Relaxed surfaces of Mg2PN3 (Cmc21)

Miller indices refer to the conventional cell with roughly a = 9.7 Å, b = 5.7 Å, c = 4.7 Å. A slab's termination, or an adsorbate's site, needn't be the most stable one. Unless it was free, the lattice is the bulk crystal's, which may come from another functional.

A (100) slab (12 Mg, 18 N and 6 P atoms), relaxed in r2SCAN:
36
Lattice="4.7077 0 0 0 5.6529 0 0 0 27.2194" pbc="T T F"
Mg 2.231 0.918 7.269
Mg 4.585 4.735 7.269
N 4.314 1.097 7.355
N 1.96 4.556 7.355
P 4.639 1.899 8.721
N 1.6 2.21 8.745
N 3.954 3.442 8.745
P 2.285 3.754 8.721
N 4.302 1.114 10.106
N 1.948 4.539 10.106
Mg 2.176 0.943 10.344
Mg 4.53 4.71 10.344
Mg 4.531 1.886 12.017
Mg 2.177 3.767 12.017
N 1.944 1.715 12.245
N 4.298 3.938 12.245
N 3.951 0.621 13.61
P 2.283 0.916 13.61
P 4.636 4.737 13.61
N 1.597 5.031 13.61
N 1.944 1.715 14.975
N 4.298 3.938 14.975
Mg 4.531 1.886 15.202
Mg 2.177 3.767 15.202
Mg 2.176 0.943 16.876
Mg 4.53 4.71 16.876
N 4.302 1.114 17.113
N 1.948 4.539 17.113
P 4.639 1.899 18.498
N 1.6 2.21 18.475
N 3.954 3.442 18.475
P 2.285 3.754 18.498
N 4.314 1.097 19.864
N 1.96 4.556 19.864
Mg 2.231 0.918 19.95
Mg 4.585 4.735 19.95

A (010) slab (16 Mg, 24 N and 8 P atoms), relaxed in r2SCAN:
48
Lattice="4.7077 0 0 0 9.7234 0 0 0 24.3831" pbc="T T F"
N 1.607 0 7.238
Mg 4.593 3.246 7.596
Mg 4.593 6.478 7.596
N 1.948 3.487 7.655
N 1.948 6.236 7.655
P 0.183 0 7.834
N 4.258 1.375 8.305
Mg 2.226 1.604 8.347
Mg 2.226 8.119 8.347
N 4.258 8.349 8.305
P 2.268 4.862 8.419
N 3.954 4.862 8.74
N 1.588 4.862 9.995
P 4.639 4.862 10.289
Mg 4.517 1.606 10.372
Mg 4.517 8.118 10.372
N 1.922 1.368 10.463
N 1.922 8.355 10.463
N 4.281 3.501 11.089
N 4.281 6.222 11.089
Mg 2.165 3.281 11.235
Mg 2.165 6.442 11.235
P 2.254 0 11.259
N 3.921 0 11.581
N 1.567 0 12.802
P 4.608 0 13.124
Mg 4.519 3.281 13.148
Mg 4.519 6.442 13.148
N 1.927 3.501 13.294
N 1.927 6.222 13.294
N 4.276 1.368 13.92
N 4.276 8.355 13.92
Mg 2.163 1.606 14.011
Mg 2.163 8.118 14.011
P 2.285 4.862 14.094
N 3.942 4.862 14.388
N 1.6 4.862 15.643
Mg 4.58 1.604 16.036
P 4.622 4.862 15.964
Mg 4.58 8.119 16.036
N 1.904 1.375 16.078
N 1.904 8.349 16.078
P 2.537 0 16.549
N 4.302 3.487 16.728
N 4.302 6.236 16.728
Mg 2.239 3.246 16.787
Mg 2.239 6.478 16.787
N 3.961 0 17.145

A (110) slab (12 Mg, 18 N and 6 P atoms), relaxed in r2SCAN:
36
Lattice="4.7077 0 0 0 5.6236 0 0 0 27.9067" pbc="T T F"
N 1.597 3.891 7.264
Mg 2.259 1.983 7.42
N 4.282 2.114 7.436
P 0.159 3.539 7.754
N 4.25 4.499 8.871
Mg 4.549 0.889 9.05
Mg 2.21 4.645 9.056
N 1.939 1.058 9.299
P 2.271 1.812 10.694
N 1.929 3.394 10.738
Mg 4.516 3.655 10.751
N 3.938 1.639 10.95
N 1.582 1.02 12.017
P 4.623 0.891 12.29
N 4.28 4.935 12.342
Mg 2.164 4.652 12.365
N 4.29 1.698 13.653
Mg 2.165 1.785 13.904
Mg 4.519 3.721 14.003
N 1.936 3.808 14.253
Mg 4.518 0.854 15.542
N 1.926 0.571 15.564
P 2.269 4.615 15.616
N 3.936 4.486 15.89
N 1.584 3.867 16.957
Mg 2.162 1.851 17.156
N 4.283 2.112 17.168
P 4.624 3.694 17.212
N 4.293 4.448 18.608
Mg 4.564 0.861 18.85
Mg 2.195 4.617 18.857
N 1.896 1.007 19.036
P 2.513 1.967 20.153
N 1.928 3.392 20.47
Mg 4.613 3.523 20.487
N 3.951 1.615 20.643
